Relaxed point defects in MgZn2In4Al3SnSbN12 (P1)

Each is one defect in a periodic cell, named by the atoms that it adds and removes. Nearby atoms may have rearranged, and its site needn't be the most stable one. Unless it was free, the lattice is the bulk crystal's, which may come from another functional.

One N vacancy (Al12In16Mg4N47Sb4Sn4Zn8, charge +1), loosely relaxed in r2SCAN+rVV10:
95
Lattice="-0.01 0.0113 10.8112 5.0309 -8.6503 5.4006 8.3783 8.6601 5.4029" pbc="T T T"
Sn 1.689 -1.02 2.664
In 3.421 1.822 2.671
N 4.876 -1.048 4.717
N 1.827 -0.907 4.735
N 3.379 -4.024 4.842
N 3.532 1.793 4.848
N 5.024 4.637 4.827
Sb 4.998 -2.943 5.395
Al 3.369 -0.044 5.381
In 6.679 0.014 5.384
Al 5.078 2.77 5.37
Sb 6.674 5.716 5.366
N 3.541 -5.924 7.266
N 3.37 -0.141 7.255
N 5.223 2.695 7.259
N 5.1 -2.874 7.387
N 9.996 5.717 7.424
N 6.762 5.785 7.353
N 5.035 -8.579 7.534
N 6.612 -5.875 7.527
N 8.272 2.788 7.534
N 6.753 0.018 7.556
Sn 8.427 -1.165 8.047
In 5.069 4.685 8.028
Zn 8.368 4.741 8.05
Al 5.031 -6.762 8.079
In 3.321 -3.942 8.05
Sn 1.682 -1.005 8.071
Zn 5.033 -0.959 8.052
In 3.416 1.834 8.067
In 10.101 1.822 8.055
Al 6.734 1.878 8.081
Zn 6.495 -4.033 8.152
N 4.899 -6.668 9.968
N 6.556 1.987 9.969
N 6.668 -3.759 10.111
N 4.861 -1.041 10.12
N 11.573 -1.035 10.099
N 1.819 -0.9 10.142
N 8.533 -0.926 10.134
N 8.319 4.893 10.094
N 3.378 -4.019 10.242
N 10.238 1.806 10.239
N 5.048 4.64 10.245
N 3.533 1.801 10.253
In 6.682 0.003 10.736
In 6.713 -5.834 10.813
Sb 4.991 -2.929 10.81
Al 3.362 -0.035 10.786
Al 10.074 -0.031 10.761
Al 5.069 2.783 10.793
In 8.384 2.841 10.783
Al 11.784 2.773 10.783
Sb 6.68 5.726 10.806
Mg 10.049 5.764 10.77
Mg 8.381 -2.889 10.852
N 10.072 -0.109 12.638
N 3.524 -5.939 12.673
N 3.358 -0.127 12.659
N 5.168 2.8 12.687
N 5.079 -2.873 12.791
N 9.969 5.731 12.822
N 6.701 5.786 12.794
N 5.03 -8.571 12.93
N 8.323 -2.921 12.917
N 6.677 0.117 12.914
N 8.263 2.808 12.931
N 6.599 -5.862 12.957
Zn 5.026 -0.957 13.447
Zn 11.729 -0.963 13.434
Sn 8.378 -0.945 13.438
In 4.899 4.808 13.437
Al 5.029 -6.751 13.485
In 3.341 -3.954 13.454
Zn 6.677 -3.919 13.468
In 10.107 1.866 13.46
Al 6.694 1.951 13.48
Zn 8.336 4.751 13.465
N 4.884 -6.675 15.375
N 6.56 1.99 15.371
N 6.642 -3.773 15.538
N 11.562 -1.034 15.51
N 8.52 -0.862 15.522
N 8.319 4.898 15.496
N 10.236 1.813 15.646
Mg 8.394 -2.866 15.826
In 6.703 -5.835 16.18
Al 10.07 -0.018 16.183
In 13.38 0.009 16.165
In 8.38 2.849 16.195
Al 11.781 2.78 16.192
Mg 10.046 5.77 16.185
N 10.045 -0.142 18.053
Zn 11.731 -0.941 18.839
In 13.371 0.008 21.58

One N vacancy (Al12In16Mg4N47Sb4Sn4Zn8, charge -1), loosely relaxed in r2SCAN+rVV10:
95
Lattice="-0.01 0.0113 10.8112 5.0309 -8.6503 5.4006 8.3783 8.6601 5.4029" pbc="T T T"
Sn 1.689 -1.012 2.668
In 3.43 1.844 2.65
N 4.877 -1.056 4.713
N 1.824 -0.911 4.741
N 5.048 4.63 4.847
N 3.395 -4.018 4.856
N 3.546 1.777 4.85
Sb 5.033 -2.944 5.412
Al 3.374 -0.053 5.382
In 6.681 0.02 5.388
Al 5.085 2.782 5.371
Sb 6.667 5.703 5.376
N 3.536 -5.931 7.267
N 3.36 -0.162 7.255
N 5.195 2.751 7.26
N 5.184 -2.915 7.407
N 9.997 5.717 7.439
N 6.751 5.788 7.372
N 5.014 -8.602 7.544
N 6.576 -5.945 7.504
N 6.653 0.157 7.536
N 8.271 2.829 7.526
Sn 8.346 -1.09 7.919
In 3.37 -3.94 8.049
Zn 5.051 -0.968 8.041
In 3.423 1.828 8.049
In 5.021 4.727 8.043
Al 5.017 -6.782 8.079
Zn 6.784 -4.034 8.089
Sn 1.672 -1.017 8.077
In 10.099 1.859 8.06
Al 6.708 1.952 8.07
Zn 8.351 4.766 8.076
N 4.896 -6.68 9.973
N 6.569 2.011 9.952
N 6.676 -3.771 10.086
N 4.863 -1.042 10.118
N 11.577 -1.038 10.112
N 1.817 -0.9 10.15
N 8.533 -0.893 10.061
N 8.301 4.91 10.128
N 3.379 -4.014 10.241
N 3.533 1.787 10.23
N 10.24 1.82 10.244
N 5.009 4.64 10.25
In 6.698 0.017 10.718
Al 10.062 -0.033 10.739
In 6.728 -5.827 10.792
Sb 5.017 -2.936 10.804
Mg 8.398 -2.871 10.763
Al 3.369 -0.038 10.788
Al 5.072 2.766 10.787
In 8.38 2.847 10.794
Al 11.79 2.777 10.787
Mg 10.05 5.762 10.783
Sb 6.634 5.708 10.851
N 10.07 -0.117 12.623
N 5.231 2.664 12.641
N 3.537 -5.913 12.671
N 3.357 -0.135 12.661
N 5.092 -2.869 12.795
N 8.309 -2.913 12.82
N 6.587 5.73 12.84
N 9.974 5.713 12.836
N 5.012 -8.588 12.943
N 6.598 -5.868 12.948
N 6.707 0.086 12.906
N 8.277 2.803 12.941
Zn 5.04 -0.951 13.437
Sn 8.389 -0.983 13.448
Zn 11.715 -0.977 13.449
In 4.681 4.663 13.435
Al 5.027 -6.754 13.477
In 3.359 -3.936 13.464
Zn 6.708 -3.909 13.466
Al 6.718 1.912 13.47
In 10.109 1.853 13.455
Zn 8.296 4.754 13.47
N 4.883 -6.673 15.367
N 6.567 1.991 15.364
N 6.682 -3.76 15.531
N 11.554 -1.045 15.531
N 8.531 -0.864 15.523
N 8.333 4.912 15.501
N 10.242 1.825 15.64
Mg 8.383 -2.832 16.143
In 6.714 -5.834 16.182
Al 10.076 -0.003 16.191
In 13.37 -0.001 16.175
Al 11.786 2.79 16.191
In 8.381 2.86 16.187
Mg 10.054 5.769 16.195
N 10.071 -0.067 18.052
Zn 11.683 -0.974 18.849
In 13.363 0.01 21.586

One N vacancy (Al12In16Mg4N47Sb4Sn4Zn8, atomic moments summing to 0.7 μB), loosely relaxed in r2SCAN+rVV10:
95
Lattice="-0.01 0.0113 10.8112 5.0309 -8.6503 5.4006 8.3783 8.6601 5.4029" pbc="T T T"
Sn 1.688 -1.016 2.665
In 3.432 1.838 2.657
N 4.874 -1.052 4.712
N 1.825 -0.909 4.737
N 3.388 -4.021 4.846
N 3.539 1.787 4.847
N 5.041 4.634 4.835
Sb 5.015 -2.942 5.402
Al 3.37 -0.047 5.38
In 6.677 0.018 5.385
Al 5.083 2.779 5.37
Sb 6.671 5.708 5.372
N 3.539 -5.927 7.267
N 3.359 -0.149 7.254
N 5.205 2.731 7.259
N 5.141 -2.889 7.395
N 9.997 5.717 7.431
N 6.758 5.787 7.363
N 5.027 -8.585 7.539
N 6.598 -5.9 7.518
N 6.687 0.106 7.542
N 8.272 2.809 7.53
In 3.349 -3.939 8.049
Sn 8.361 -1.122 7.982
Zn 5.036 -0.957 8.046
In 5.042 4.713 8.036
Al 5.028 -6.765 8.08
Zn 6.653 -4.011 8.11
Sn 1.675 -1.012 8.074
In 3.418 1.834 8.056
In 10.097 1.833 8.059
Al 6.715 1.923 8.075
Zn 8.36 4.753 8.062
N 4.899 -6.673 9.971
N 6.565 1.998 9.96
N 6.672 -3.763 10.097
N 4.863 -1.041 10.119
N 11.576 -1.038 10.107
N 1.818 -0.901 10.145
N 8.532 -0.905 10.095
N 8.311 4.901 10.111
N 3.382 -4.016 10.242
N 3.531 1.794 10.239
N 10.24 1.812 10.243
N 5.028 4.638 10.245
In 6.691 0.012 10.732
In 6.722 -5.827 10.801
Sb 5.006 -2.932 10.803
Mg 8.393 -2.877 10.798
Al 3.365 -0.036 10.786
Al 10.068 -0.034 10.752
Al 5.072 2.771 10.788
In 8.382 2.843 10.789
Al 11.788 2.775 10.785
Sb 6.657 5.714 10.829
Mg 10.05 5.762 10.777
N 10.07 -0.117 12.634
N 3.527 -5.93 12.673
N 3.357 -0.13 12.66
N 5.213 2.713 12.659
N 5.087 -2.874 12.789
N 9.973 5.72 12.83
N 6.641 5.752 12.818
N 5.018 -8.582 12.937
N 8.316 -2.918 12.854
N 6.698 0.093 12.915
N 8.275 2.804 12.937
N 6.596 -5.863 12.951
Zn 5.033 -0.956 13.439
Sn 8.387 -0.974 13.449
Zn 11.724 -0.969 13.442
In 4.787 4.722 13.425
Al 5.027 -6.754 13.481
In 3.35 -3.947 13.456
Zn 6.698 -3.912 13.467
Al 6.713 1.924 13.476
In 10.11 1.856 13.459
Zn 8.316 4.752 13.469
N 4.886 -6.674 15.372
N 6.564 1.99 15.367
N 6.663 -3.763 15.534
N 11.558 -1.041 15.523
N 8.523 -0.871 15.528
N 8.327 4.903 15.5
N 10.239 1.816 15.645
Mg 8.39 -2.853 16.032
In 6.71 -5.832 16.181
Al 10.071 -0.014 16.191
In 13.374 0.003 16.169
Al 11.784 2.784 16.192
In 8.381 2.853 16.192
Mg 10.05 5.768 16.189
N 10.05 -0.113 18.057
Zn 11.704 -0.963 18.846
In 13.367 0.008 21.583
